Relaxed structures from a DFT study of Al on Cu's site paired with one Cu vacancy in CuAl2 (I4/mcm)

They can include metastable forms and reference structures, such as a clean host or a free molecule. Learned potentials proposed many of the starting structures, and made any amorphous part.

A periodic cell (Al65Cu30), relaxed in r2SCAN:
95
Lattice="0 12.0034 0 -12.0034 0 0 -6.0017 6.0017 9.5986" pbc="T T T"
Al -9.98 0.977 0.001
Al -11.042 3.975 0.001
Cu -9.018 3.03 1.198
Cu -2.962 3.017 1.192
Cu -12.004 6.01 1.2
Cu -5.997 5.999 1.2
Cu -9.035 8.994 1.194
Cu -2.999 8.993 1.196
Cu -12.025 12.008 1.2
Al -5.915 11.96 1.168
Al -11.052 2.05 2.398
Al -4.993 2.163 2.398
Al -12.942 3.972 2.398
Al -6.975 3.965 2.399
Al -9.964 5.066 2.398
Al -3.954 5.051 2.398
Al -8.057 6.942 2.399
Al -2.05 6.957 2.398
Al -11.071 8.058 2.398
Al -5.012 8.053 2.398
Al -7.009 9.841 2.399
Al -12.996 9.957 2.398
Al -9.981 11.039 2.398
Al -8.149 13.004 2.399
Al -2.026 12.99 2.399
Cu -9.018 3.031 3.599
Cu -2.963 3.016 3.605
Cu -12.005 6.01 3.596
Cu -5.997 6 3.597
Cu -9.036 8.993 3.603
Cu -2.999 8.992 3.6
Cu -12.023 12.008 3.598
Al -5.914 11.961 3.628
Al -11.042 3.976 4.796
Al -5.027 3.959 4.803
Al -14.037 5.057 4.809
Al -8.051 5.056 4.8
Al -9.965 6.949 4.807
Al -3.948 6.944 4.803
Al -12.961 8.04 4.808
Al -7.007 8.008 4.802
Al -11.07 9.96 4.799
Al -14.054 11.027 4.801
Al -8.141 11.045 4.835
Al -9.978 12.98 4.796
Al -12.921 14.076 4.821
Al -6.982 14.114 4.824
Al -5.04 9.8 4.891
Al -3.837 13.001 4.88
Cu -12.002 6.005 6
Cu -6.002 5.997 5.998
Cu -14.983 8.989 6.009
Cu -9.017 8.99 6.003
Cu -12.01 12.001 5.999
Cu -5.993 11.998 5.983
Cu -14.987 15.03 6.012
Cu -9.009 15.009 5.998
Al -9.958 5.045 7.181
Al -15.958 5.057 7.196
Al -14.045 6.949 7.207
Al -8.047 6.95 7.206
Al -5.047 8.04 7.212
Al -11.06 8.054 7.198
Al -12.952 9.955 7.2
Al -6.945 9.956 7.184
Al -15.96 11.046 7.214
Al -9.957 11.058 7.2
Al -14.048 12.952 7.189
Al -8.043 12.951 7.188
Al -11.048 14.041 7.183
Al -5.058 14.055 7.198
Al -12.946 15.957 7.211
Al -6.951 15.956 7.195
Cu -11.996 5.995 8.412
Cu -6.009 5.999 8.396
Cu -15.011 9.008 8.398
Cu -8.985 9.028 8.383
Cu -12.004 11.999 8.397
Cu -6 12.006 8.395
Cu -15.018 14.992 8.393
Cu -8.981 14.991 8.386
Al -9.84 7 9.515
Al -11.043 15.801 9.502
Al -12.984 8.112 9.571
Al -6.92 8.074 9.574
Al -11.029 9.96 9.592
Al -14.053 11.057 9.596
Al -8.036 11.059 9.586
Al -9.95 12.946 9.592
Al -15.967 12.951 9.589
Al -13.009 14.008 9.594
Al -6.959 14.041 9.587
Al -17.072 15.962 9.597
Al -14.144 17.047 9.56
Al -8.054 17.029 9.594

A periodic cell (Al65Cu30), relaxed in r2SCAN:
95
Lattice="0 12.0034 0 -12.0034 0 0 -6.0017 6.0017 9.5986" pbc="T T T"
Al -9.946 0.974 0.03
Al -3.925 0.972 0.032
Al -5.025 9.937 0.021
Al -8.102 11.018 0.03
Al -7.023 2.097 0.068
Cu -2.962 3.029 1.189
Cu -9.047 3.067 1.218
Cu -12.031 6.012 1.184
Cu -5.985 6.029 1.175
Cu -9.037 8.97 1.191
Cu -2.981 8.985 1.181
Cu -12.01 11.977 1.187
Al -6.085 12.036 1.544
Al -6.901 4.028 2.33
Al -11.127 2.003 2.359
Al -4.959 2.202 2.423
Al -12.946 3.982 2.408
Al -3.953 5.051 2.403
Al -9.999 5.151 2.364
Al -2.05 6.942 2.402
Al -8.023 6.955 2.4
Al -11.068 8.042 2.404
Al -4.977 7.995 2.39
Al -6.976 9.745 2.402
Al -12.959 9.953 2.396
Al -9.953 11.037 2.393
Al -3.821 11.02 2.419
Cu -8.244 12.912 2.393
Al -2.019 12.998 2.394
Al -8.976 2.982 3.58
Cu -2.954 3.023 3.617
Cu -12.014 6.014 3.625
Cu -5.985 6.004 3.606
Cu -9.025 8.99 3.606
Cu -2.99 8.981 3.609
Cu -12.014 11.985 3.601
Al -6.836 13.795 4.577
Al -5.05 9.992 4.734
Al -7.929 11.045 4.667
Al -4.001 12.947 4.738
Al -5.069 3.913 4.809
Al -14.037 5.053 4.844
Al -8.031 5.137 4.84
Al -3.94 6.941 4.816
Al -9.987 6.97 4.838
Al -12.963 8.034 4.838
Al -6.96 8.048 4.819
Al -11.059 9.943 4.804
Al -14.061 11.039 4.814
Al -9.957 12.852 4.828
Al -12.949 14.039 4.81
Al -11.12 3.999 4.868
Cu -5.978 11.958 5.921
Cu -8.991 15.011 5.945
Cu -5.98 5.99 6.008
Cu -15.01 8.985 6.006
Cu -9.009 9.019 5.998
Cu -12.013 11.992 6.002
Cu -14.999 14.994 6.003
Cu -12.012 6.022 6.078
Al -8.002 12.979 7.102
Al -5.055 14.019 7.148
Al -15.935 5.049 7.207
Al -9.977 5.046 7.239
Al -8.063 6.946 7.208
Al -5.06 8.058 7.199
Al -12.957 9.938 7.21
Al -6.959 9.966 7.158
Al -15.98 11.034 7.168
Al -9.929 11.072 7.19
Al -14.078 12.935 7.187
Al -11.052 14.071 7.179
Al -6.942 15.928 7.173
Al -14.031 6.968 7.268
Al -11.054 8.041 7.254
Al -12.961 15.983 7.253
Cu -5.992 5.993 8.395
Cu -15.026 9.017 8.401
Cu -8.997 9.015 8.389
Cu -12.003 12.008 8.383
Cu -6.012 11.999 8.364
Cu -15.021 14.986 8.391
Cu -8.992 14.99 8.365
Cu -12.013 6.015 8.566
Al -6.945 8.042 9.575
Al -17.07 9.97 9.59
Al -11.049 9.956 9.588
Al -14.058 11.07 9.579
Al -8.049 11.062 9.577
Al -15.985 12.954 9.574
Al -9.943 12.952 9.558
Al -6.965 14.034 9.565
Al -12.96 14.059 9.58
Al -17.069 15.938 9.585
Al -8.053 17.042 9.576

A periodic cell (Al65Cu30), relaxed in r2SCAN:
95
Lattice="0 12.0034 0 -12.0034 0 0 -6.0017 6.0017 9.5986" pbc="T T T"
Al -9.941 1.004 0.023
Al -11.061 9.962 0.009
Al -2.022 11.035 0.003
Cu -2.969 3.015 1.192
Cu -9.042 3.063 1.225
Cu -12.006 6.011 1.195
Cu -6.007 5.988 1.198
Cu -9.036 9.015 1.197
Cu -2.986 8.98 1.196
Cu -11.974 12.012 1.204
Al -6.094 12.019 1.176
Al -10.967 2.067 2.409
Al -5.003 2.175 2.391
Al -7.064 3.938 2.42
Al -12.931 3.957 2.394
Al -9.959 5.019 2.412
Al -3.963 5.048 2.402
Al -2.046 6.937 2.398
Al -8.055 6.951 2.392
Al -11.055 8.039 2.402
Al -5.01 8.003 2.399
Al -6.986 9.798 2.405
Al -12.944 9.969 2.397
Al -3.857 11.008 2.398
Al -9.799 11.206 2.396
Al -2.011 12.975 2.401
Cu -8.029 13.227 2.507
Cu -2.966 3.013 3.601
Cu -11.995 5.994 3.601
Cu -6.021 5.975 3.6
Cu -9.033 9.008 3.6
Cu -2.981 8.977 3.603
Cu -11.955 12.022 3.591
Al -6.076 12.032 3.64
Al -5.046 3.945 4.807
Al -11 3.96 4.791
Al -8.072 5.015 4.796
Al -14.04 5.051 4.804
Al -9.964 6.947 4.811
Al -3.956 6.938 4.804
Al -12.947 8.042 4.809
Al -6.989 8.018 4.805
Al -5.03 9.862 4.833
Al -11.049 9.972 4.78
Al -14.021 11.04 4.796
Al -3.877 12.978 4.829
Al -9.909 13.058 4.755
Al -12.928 14.056 4.804
Al -7.092 14.188 4.782
Al -8.157 11.01 4.891
Cu -12.012 6.002 6.008
Cu -6.007 5.998 6.002
Cu -14.987 8.995 5.998
Cu -9.022 8.975 6.013
Cu -11.981 12.009 5.991
Cu -6.006 12.002 5.984
Cu -14.999 15.015 5.999
Cu -9.033 15.035 5.973
Al -15.965 5.048 7.191
Al -9.967 5.046 7.207
Al -8.059 6.935 7.202
Al -14.051 6.961 7.21
Al -11.065 8.048 7.221
Al -5.048 8.04 7.197
Al -6.947 9.944 7.211
Al -12.954 9.965 7.188
Al -15.965 11.056 7.181
Al -9.948 11.063 7.202
Al -14.049 12.944 7.195
Al -8.045 12.983 7.165
Al -11.036 14.049 7.183
Al -5.072 14.059 7.175
Al -12.941 15.94 7.187
Al -6.968 15.96 7.193
Cu -12.017 6.005 8.422
Cu -5.992 6.004 8.402
Cu -15.03 9.022 8.382
Cu -8.999 9.014 8.397
Cu -12.002 12.005 8.392
Cu -6.008 12.007 8.39
Cu -15.024 14.972 8.382
Cu -8.988 14.998 8.394
Al -14.17 17.009 9.494
Al -9.882 6.966 9.568
Al -6.933 8.055 9.594
Al -13.03 8.172 9.591
Al -17.052 9.972 9.597
Al -11.042 9.958 9.594
Al -14.055 11.057 9.596
Al -8.049 11.065 9.585
Al -15.962 12.949 9.59
Al -9.959 12.949 9.593
Al -12.978 14.037 9.586
Al -6.956 14.043 9.587
Al -11.026 15.877 9.563
